Relaxed surfaces of Be27S26 (F-43m)

Miller indices refer to the conventional cell with roughly a = 14.5 Å. A slab's termination, or an adsorbate's site, needn't be the most stable one. Unless it was free, the lattice is the bulk crystal's, which may come from another functional.

A (110) slab with H added as an adsorbate (54 Be, 1 H and 52 S atoms), relaxed in r2SCAN with the first 71 atoms held:
107
Lattice="10.2792 0 0 0 14.537 0 0 0 22.236" pbc="T T F"
S 3.428 0.013 5.438
S 6.851 0.013 5.438
S 0 0.009 5.479
S 0 4.923 5.482
S 3.456 9.539 5.544
S 6.823 9.539 5.544
S 0 9.612 5.498
S 3.523 5.106 5.609
S 6.756 5.106 5.609
Be 1.719 0.967 5.923
Be 5.14 0.973 5.912
Be 8.56 0.967 5.923
Be 1.713 5.86 6.001
Be 8.566 5.86 6.001
Be 1.731 10.53 5.973
Be 5.14 10.54 5.982
Be 8.548 10.53 5.973
Be 5.14 6.15 6.389
S 1.726 2.525 7.244
S 5.14 2.522 7.245
S 8.553 2.525 7.244
Be 0 3.728 7.202
Be 3.44 3.775 7.212
Be 6.839 3.775 7.212
Be 0 13.351 7.201
Be 3.43 13.365 7.167
Be 6.85 13.365 7.167
Be 3.494 8.439 7.313
Be 6.786 8.439 7.313
Be 0 8.539 7.295
S 1.722 12.127 7.252
S 5.14 12.132 7.254
S 8.557 12.127 7.252
S 1.722 7.333 7.392
S 8.557 7.333 7.392
S 3.429 0.044 8.927
S 6.851 0.044 8.927
S 0 0.046 8.982
Be 1.713 1.274 8.971
Be 5.14 1.279 8.967
Be 8.566 1.274 8.971
S 0 4.886 9.017
S 3.44 4.92 9.021
S 6.839 4.92 9.021
Be 5.14 6.192 8.977
S 0 9.742 9.036
S 3.446 9.7 9.02
S 6.833 9.7 9.02
Be 5.14 10.939 9.029
Be 1.716 10.952 9.023
Be 8.564 10.952 9.023
Be 1.711 6.107 9.095
Be 8.568 6.107 9.095
Be 3.429 13.375 10.641
Be 6.851 13.375 10.641
S 1.693 2.431 10.716
S 8.586 2.431 10.716
S 5.14 2.473 10.7
Be 0 3.671 10.707
Be 3.424 3.684 10.713
Be 6.855 3.684 10.713
S 1.7 12.189 10.715
S 5.14 12.155 10.719
S 8.58 12.189 10.715
S 1.711 7.312 10.809
S 5.14 7.315 10.754
S 8.568 7.312 10.809
Be 0 8.547 10.769
Be 3.426 8.542 10.765
Be 6.853 8.542 10.765
Be 0 13.46 10.759
H 10.278 14.024 12.176
S 3.443 0.062 12.371
S 6.836 0.061 12.371
Be 5.141 1.324 12.486
Be 2.046 1.544 12.513
Be 8.235 1.544 12.515
S 0 4.868 12.462
S 3.421 4.88 12.463
S 6.86 4.879 12.463
Be 5.141 6.1 12.531
S 0.001 9.778 12.487
S 3.423 9.776 12.488
S 6.857 9.776 12.488
Be 1.717 11.003 12.51
Be 5.14 10.988 12.534
Be 8.563 11.003 12.51
Be 1.714 6.106 12.569
Be 8.566 6.106 12.569
Be 0.001 13.131 13.385
Be 0.001 3.277 13.733
Be 6.847 13.115 13.749
Be 3.438 3.332 13.79
Be 6.845 3.33 13.789
Be 0.001 8.22 13.821
Be 3.423 8.209 13.811
Be 6.858 8.209 13.81
Be 3.434 13.115 13.75
S 1.657 12.284 14.163
S 8.625 12.285 14.163
S 1.713 2.38 14.295
S 5.141 2.4 14.273
S 8.569 2.379 14.297
S 1.711 7.274 14.305
S 5.141 7.268 14.269
S 8.57 7.274 14.305
S 5.141 12.177 14.261

A (110) slab (54 Be and 52 S atoms), relaxed in HSE06+D4 with the first 71 atoms held:
106
Lattice="10.2792 0 0 0 14.537 0 0 0 22.236" pbc="T T F"
S 3.428 0.013 5.438
S 6.851 0.013 5.438
S 0 0.009 5.479
S 0 4.923 5.482
S 3.456 9.539 5.544
S 6.823 9.539 5.544
S 0 9.612 5.498
S 3.523 5.106 5.609
S 6.756 5.106 5.609
Be 1.719 0.967 5.923
Be 5.14 0.973 5.912
Be 8.56 0.967 5.923
Be 1.713 5.86 6.001
Be 8.566 5.86 6.001
Be 1.731 10.53 5.973
Be 5.14 10.54 5.982
Be 8.548 10.53 5.973
Be 5.14 6.15 6.389
S 1.726 2.525 7.244
S 5.14 2.522 7.245
S 8.553 2.525 7.244
Be 0 3.728 7.202
Be 3.44 3.775 7.212
Be 6.839 3.775 7.212
Be 0 13.351 7.201
Be 3.43 13.365 7.167
Be 6.85 13.365 7.167
Be 3.494 8.439 7.313
Be 6.786 8.439 7.313
Be 0 8.539 7.295
S 1.722 12.127 7.252
S 5.14 12.132 7.254
S 8.557 12.127 7.252
S 1.722 7.333 7.392
S 8.557 7.333 7.392
S 3.429 0.044 8.927
S 6.851 0.044 8.927
S 0 0.046 8.982
Be 1.713 1.274 8.971
Be 5.14 1.279 8.967
Be 8.566 1.274 8.971
S 0 4.886 9.017
S 3.44 4.92 9.021
S 6.839 4.92 9.021
Be 5.14 6.192 8.977
S 0 9.742 9.036
S 3.446 9.7 9.02
S 6.833 9.7 9.02
Be 5.14 10.939 9.029
Be 1.716 10.952 9.023
Be 8.564 10.952 9.023
Be 1.711 6.107 9.095
Be 8.568 6.107 9.095
Be 3.429 13.375 10.641
Be 6.851 13.375 10.641
S 1.693 2.431 10.716
S 8.586 2.431 10.716
S 5.14 2.473 10.7
Be 0 3.671 10.707
Be 3.424 3.684 10.713
Be 6.855 3.684 10.713
S 1.7 12.189 10.715
S 5.14 12.155 10.719
S 8.58 12.189 10.715
S 1.711 7.312 10.809
S 5.14 7.315 10.754
S 8.568 7.312 10.809
Be 0 8.547 10.769
Be 3.426 8.542 10.765
Be 6.853 8.542 10.765
Be 0 13.46 10.759
S 3.418 0.069 12.315
S 6.861 0.069 12.315
Be 1.64 1.155 12.386
Be 8.639 1.155 12.386
Be 5.14 1.265 12.409
S 0 4.87 12.451
S 3.417 4.864 12.455
S 6.862 4.864 12.455
Be 1.71 6.092 12.535
Be 5.14 6.078 12.498
Be 8.569 6.092 12.535
S 0 9.796 12.461
S 3.413 9.8 12.461
S 6.866 9.8 12.461
Be 1.699 11.039 12.492
Be 5.14 10.992 12.499
Be 8.581 11.039 12.492
Be 0 13.416 13.292
Be 0 3.265 13.694
Be 3.407 3.255 13.703
Be 6.872 3.255 13.703
Be 3.427 13.12 13.679
Be 6.853 13.12 13.679
Be 0 8.236 13.767
Be 3.42 8.231 13.754
Be 6.859 8.231 13.754
S 1.682 2.269 14.133
S 8.597 2.269 14.133
S 1.614 12.378 14.074
S 8.665 12.378 14.074
S 5.14 2.347 14.183
S 1.712 7.284 14.242
S 5.14 7.28 14.198
S 8.568 7.284 14.242
S 5.14 12.191 14.198

A (110) slab with H added as an adsorbate (54 Be, 1 H and 52 S atoms, net moment 1 μB), relaxed in HSE06+D4 with the first 71 atoms held:
107
Lattice="10.2792 0 0 0 14.537 0 0 0 22.236" pbc="T T F"
S 3.428 0.013 5.438
S 6.851 0.013 5.438
S 0 0.009 5.479
S 0 4.923 5.482
S 3.456 9.539 5.544
S 6.823 9.539 5.544
S 0 9.612 5.498
S 3.523 5.106 5.609
S 6.756 5.106 5.609
Be 1.719 0.967 5.923
Be 5.14 0.973 5.912
Be 8.56 0.967 5.923
Be 1.713 5.86 6.001
Be 8.566 5.86 6.001
Be 1.731 10.53 5.973
Be 5.14 10.54 5.982
Be 8.548 10.53 5.973
Be 5.14 6.15 6.389
S 1.726 2.525 7.244
S 5.14 2.522 7.245
S 8.553 2.525 7.244
Be 0 3.728 7.202
Be 3.44 3.775 7.212
Be 6.839 3.775 7.212
Be 0 13.351 7.201
Be 3.43 13.365 7.167
Be 6.85 13.365 7.167
Be 3.494 8.439 7.313
Be 6.786 8.439 7.313
Be 0 8.539 7.295
S 1.722 12.127 7.252
S 5.14 12.132 7.254
S 8.557 12.127 7.252
S 1.722 7.333 7.392
S 8.557 7.333 7.392
S 3.429 0.044 8.927
S 6.851 0.044 8.927
S 0 0.046 8.982
Be 1.713 1.274 8.971
Be 5.14 1.279 8.967
Be 8.566 1.274 8.971
S 0 4.886 9.017
S 3.44 4.92 9.021
S 6.839 4.92 9.021
Be 5.14 6.192 8.977
S 0 9.742 9.036
S 3.446 9.7 9.02
S 6.833 9.7 9.02
Be 5.14 10.939 9.029
Be 1.716 10.952 9.023
Be 8.564 10.952 9.023
Be 1.711 6.107 9.095
Be 8.568 6.107 9.095
Be 3.429 13.375 10.641
Be 6.851 13.375 10.641
S 1.693 2.431 10.716
S 8.586 2.431 10.716
S 5.14 2.473 10.7
Be 0 3.671 10.707
Be 3.424 3.684 10.713
Be 6.855 3.684 10.713
S 1.7 12.189 10.715
S 5.14 12.155 10.719
S 8.58 12.189 10.715
S 1.711 7.312 10.809
S 5.14 7.315 10.754
S 8.568 7.312 10.809
Be 0 8.547 10.769
Be 3.426 8.542 10.765
Be 6.853 8.542 10.765
Be 0 13.46 10.759
H 0 14.018 12.107
S 3.407 0.095 12.341
S 6.873 0.096 12.341
Be 5.14 1.288 12.434
S 0 4.862 12.438
S 3.422 4.884 12.436
S 6.857 4.885 12.435
Be 1.831 1.447 12.513
Be 8.449 1.448 12.514
Be 1.706 6.089 12.532
Be 5.139 6.091 12.489
Be 8.574 6.089 12.532
S 0 9.79 12.458
S 3.421 9.789 12.457
S 6.859 9.789 12.457
Be 1.712 11.014 12.478
Be 5.14 10.988 12.498
Be 8.568 11.014 12.478
Be 0 13.182 13.309
Be 0 3.234 13.672
Be 3.429 13.131 13.687
Be 6.85 13.133 13.687
Be 3.434 3.349 13.762
Be 6.844 3.35 13.763
Be 0 8.228 13.766
Be 3.42 8.222 13.756
Be 6.859 8.222 13.757
S 1.651 12.311 14.097
S 8.629 12.312 14.097
S 5.139 2.383 14.196
S 1.711 7.279 14.242
S 5.14 7.276 14.203
S 8.569 7.279 14.242
S 5.14 12.196 14.192
S 1.735 2.415 14.279
S 8.543 2.417 14.28
